Relaxed structures: Tl(0001) on Hf-ended SrHfO3(010) (orthorhombic perovskite structure)

The metal film is strained to fit the substrate, and the learned potential PET-MAD placed it. DFT then relaxed the substrate's upper half and the film's two nearest planes, with the rest of the film rigid.

The strained film alone (40 Tl atoms), relaxed in r2SCAN+rVV10:
40
Lattice="0 5.781 0 -17.2612 0 0 0 0 28.6942" pbc="T T F"
Tl -11.523 0.042 14.526
Tl -4.611 0.048 14.532
Tl -1.166 0.044 14.525
Tl -13.242 2.933 14.527
Tl -9.797 2.938 14.532
Tl -2.888 2.933 14.527
Tl -14.979 0.044 14.574
Tl -8.058 0.05 14.576
Tl -16.692 2.934 14.576
Tl -6.351 2.941 14.576
Tl -11.524 1.984 17.34
Tl -4.607 1.99 17.341
Tl -1.178 1.986 17.337
Tl -13.238 4.877 17.338
Tl -9.808 4.881 17.34
Tl -2.891 4.874 17.339
Tl -14.972 1.986 17.354
Tl -8.075 1.991 17.356
Tl -16.705 4.876 17.354
Tl -6.34 4.882 17.356
Tl -16.704 2.798 20.072
Tl -13.252 2.798 20.072
Tl -9.8 2.798 20.072
Tl -6.347 2.798 20.072
Tl -2.895 2.798 20.072
Tl -14.978 5.689 20.072
Tl -11.526 5.689 20.072
Tl -8.073 5.689 20.072
Tl -4.621 5.689 20.072
Tl -1.169 5.689 20.072
Tl -14.978 1.834 22.83
Tl -11.526 1.834 22.83
Tl -8.073 1.834 22.83
Tl -4.621 1.834 22.83
Tl -1.169 1.834 22.83
Tl -16.704 4.725 22.83
Tl -13.252 4.725 22.83
Tl -9.8 4.725 22.83
Tl -6.347 4.725 22.83
Tl -2.895 4.725 22.83

The substrate's slab alone (12 Hf, 36 O and 12 Sr atoms), relaxed in r2SCAN+rVV10:
60
Lattice="0 5.781 0 -17.2612 0 0 0 0 28.6942" pbc="T T F"
O -14.002 0.15 5.5
O -8.248 0.15 5.5
O -2.494 0.15 5.5
O -11.89 3.041 5.5
O -6.136 3.041 5.5
O -0.383 3.041 5.5
Sr -14.285 2.668 5.641
Sr -8.531 2.668 5.641
Sr -2.777 2.668 5.641
Sr -11.607 5.559 5.641
Sr -5.853 5.559 5.641
Sr -0.099 5.559 5.641
O -16.049 1.206 7.228
O -10.296 1.206 7.228
O -4.542 1.206 7.228
O -15.596 4.096 7.228
O -9.842 4.096 7.228
O -4.088 4.096 7.228
Hf -17.254 2.865 7.483
Hf -11.5 2.865 7.483
Hf -5.747 2.865 7.483
Hf -14.391 5.756 7.483
Hf -8.637 5.756 7.483
Hf -2.884 5.756 7.483
O -13.134 1.633 7.822
O -7.38 1.633 7.822
O -1.626 1.633 7.822
O -12.758 4.524 7.822
O -7.004 4.524 7.822
O -1.251 4.524 7.822
O -16.877 2.862 9.561
O -11.124 2.862 9.561
O -5.37 2.862 9.561
O -14.771 5.752 9.561
O -9.017 5.752 9.561
O -3.264 5.752 9.561
Sr -11.567 0.103 9.687
Sr -5.813 0.103 9.687
Sr -0.06 0.103 9.687
Sr -14.328 2.993 9.686
Sr -8.574 2.993 9.686
Sr -2.821 2.993 9.686
O -12.995 1.512 11.302
O -7.241 1.512 11.302
O -1.488 1.512 11.302
O -12.904 4.402 11.305
O -7.15 4.402 11.305
O -1.397 4.402 11.305
Hf -14.447 0.033 11.492
Hf -8.694 0.033 11.492
Hf -2.94 0.033 11.492
Hf -17.205 2.924 11.492
Hf -11.451 2.924 11.492
Hf -5.697 2.924 11.492
O -15.898 1.398 11.788
O -10.144 1.398 11.788
O -4.39 1.398 11.788
O -15.757 4.29 11.786
O -10.003 4.29 11.786
O -4.249 4.29 11.786

The strained film alone (40 Tl atoms), relaxed in r2SCAN+rVV10:
40
Lattice="0 5.781 0 -17.2612 0 0 0 0 28.6942" pbc="T T F"
Tl -16.739 2.73 13.668
Tl -13.287 2.73 13.668
Tl -9.835 2.73 13.668
Tl -6.383 2.73 13.668
Tl -2.931 2.73 13.668
Tl -15.014 5.62 13.668
Tl -11.561 5.621 13.668
Tl -8.109 5.62 13.668
Tl -4.657 5.621 13.668
Tl -1.205 5.621 13.668
Tl -15.016 1.799 16.492
Tl -11.564 1.799 16.492
Tl -8.111 1.799 16.492
Tl -4.659 1.799 16.492
Tl -1.207 1.799 16.492
Tl -16.742 4.689 16.492
Tl -13.29 4.689 16.492
Tl -9.838 4.689 16.492
Tl -6.385 4.689 16.492
Tl -2.933 4.689 16.492
Tl -16.74 2.719 19.239
Tl -13.287 2.719 19.239
Tl -9.835 2.719 19.239
Tl -6.383 2.719 19.239
Tl -2.931 2.719 19.239
Tl -15.014 5.609 19.239
Tl -11.561 5.609 19.239
Tl -8.109 5.609 19.239
Tl -4.657 5.609 19.239
Tl -1.205 5.609 19.239
Tl -15.014 1.755 21.997
Tl -11.561 1.755 21.997
Tl -8.109 1.755 21.997
Tl -4.657 1.755 21.997
Tl -1.205 1.755 21.997
Tl -16.74 4.646 21.997
Tl -13.287 4.646 21.997
Tl -9.835 4.646 21.997
Tl -6.383 4.646 21.997
Tl -2.931 4.646 21.997
